Relaxed crystal structures

AgAuI4 (C2/c), relaxed in r2SCAN+rVV10:
{"group": "C2/c", "cell": {"a": 14.344, "b": 4.375, "c": 14.42, "beta": 117}, "sites": [["Ag", "4e", 0, 0.48, 0.25], ["Au", "4a", 0, 0, 0], ["I", "8f", 0.1205, 0.0099, 0.4043], ["I", "8f", 0.1409, 0.3448, 0.6522]]}

K3AuI6 (P21/c), relaxed in r2SCAN+rVV10:
{"group": "P2_1/c", "cell": {"a": 4.787, "b": 9.384, "c": 18.165, "beta": 98.73}, "sites": [["K", "2a", 0, 0, 0], ["K", "4e", 0.0672, 0.2332, 0.7211], ["Au", "2d", 0.5, 0, 0.5], ["I", "4e", 0.0782, 0.1016, 0.4009], ["I", "4e", 0.3919, 0.5509, 0.6806], ["I", "4e", 0.4822, 0.7483, 0.9279]]}

KAuI4 (P21/c), relaxed in r2SCAN+rVV10:
{"group": "P2_1/c", "cell": {"a": 9.675, "b": 6.956, "c": 14.173, "beta": 104.1}, "sites": [["K", "4e", 0.1942, 0.0663, 0.6836], ["Au", "2a", 0, 0, 0], ["Au", "2b", 0.5, 0, 0], ["I", "4e", 0.0871, 0.5723, 0.6892], ["I", "4e", 0.1572, 0.7052, 0.9646], ["I", "4e", 0.3548, 0.2032, 0.4091], ["I", "4e", 0.505, 0.6547, 0.3299]]}

RbAuI3 (C2/m), relaxed in r2SCAN+rVV10:
{"group": "C2/m", "cell": {"a": 13.411, "b": 7.923, "c": 8.559, "beta": 119.11}, "sites": [["Rb", "4i", 0.2265, 0, 0.7223], ["Au", "2a", 0, 0, 0], ["Au", "2d", 0, 0.5, 0.5], ["I", "4i", 0.2221, 0, 0.1485], ["I", "8j", 0.0355, 0.2625, 0.3094]]}

KAuI3 (P21/c), relaxed in r2SCAN+rVV10:
{"group": "P2_1/c", "cell": {"a": 7.21, "b": 9.223, "c": 13.243, "beta": 121}, "sites": [["K", "4e", 0.1865, 0.1176, 0.7482], ["Au", "2a", 0, 0, 0], ["Au", "2d", 0.5, 0, 0.5], ["I", "4e", 0.1655, 0.1628, 0.4658], ["I", "4e", 0.2641, 0.6555, 0.4644], ["I", "4e", 0.3422, 0.5067, 0.7652]]}

Rb2AgAu3I8 (C2/c), relaxed in r2SCAN+rVV10:
{"group": "C2/c", "cell": {"a": 13.235, "b": 7.531, "c": 20.79, "beta": 102.23}, "sites": [["Rb", "8f", 0.2063, 0.4729, 0.0932], ["Ag", "4e", 0, 0.9726, 0.25], ["Au", "4a", 0, 0, 0], ["Au", "8f", 0.0959, 0.4984, 0.3015], ["I", "8f", 0.0292, 0.2257, 0.3563], ["I", "8f", 0.049, 0.2805, 0.9342], ["I", "8f", 0.1774, 0.2399, 0.7486], ["I", "8f", 0.196, 0.0322, 0.5654]]}

K3Au3I8 (C2/c), relaxed in r2SCAN+rVV10:
{"group": "C2/c", "cell": {"a": 12.741, "b": 8.346, "c": 19.887, "beta": 99.39}, "sites": [["K", "4e", 0, 0.0368, 0.25], ["K", "8f", 0.1839, 0.5124, 0.5803], ["Au", "4a", 0, 0, 0], ["Au", "8f", 0.0978, 0.508, 0.301], ["I", "8f", 0.0177, 0.2737, 0.8705], ["I", "8f", 0.0724, 0.2305, 0.4254], ["I", "8f", 0.1963, 0.0517, 0.067], ["I", "8f", 0.2086, 0.3036, 0.2437]]}

AuI3 (P21/c), relaxed in r2SCAN+rVV10:
{"group": "P2_1/c", "cell": {"a": 7.275, "b": 12.756, "c": 7.172, "beta": 113.47}, "sites": [["Au", "4e", 0.0376, 0.0864, 0.2409], ["I", "4e", 0.2636, 0.0083, 0.0577], ["I", "4e", 0.3431, 0.1754, 0.5302], ["I", "4e", 0.7886, 0.1534, 0.3996]]}

AuI3 (P21/c), relaxed in r2SCAN+rVV10:
{"group": "P2_1/c", "cell": {"a": 7.223, "b": 21.97, "c": 8.687, "beta": 120.66}, "sites": [["Au", "4e", 0.1236, 0.211, 0.295], ["Au", "4e", 0.2276, 0.0372, 0.2624], ["I", "4e", 0.0153, 0.5646, 0.7237], ["I", "4e", 0.0827, 0.606, 0.2451], ["I", "4e", 0.193, 0.7329, 0.6952], ["I", "4e", 0.3199, 0.1862, 0.8028], ["I", "4e", 0.4425, 0.1428, 0.3197], ["I", "4e", 0.4609, 0.0221, 0.7464]]}
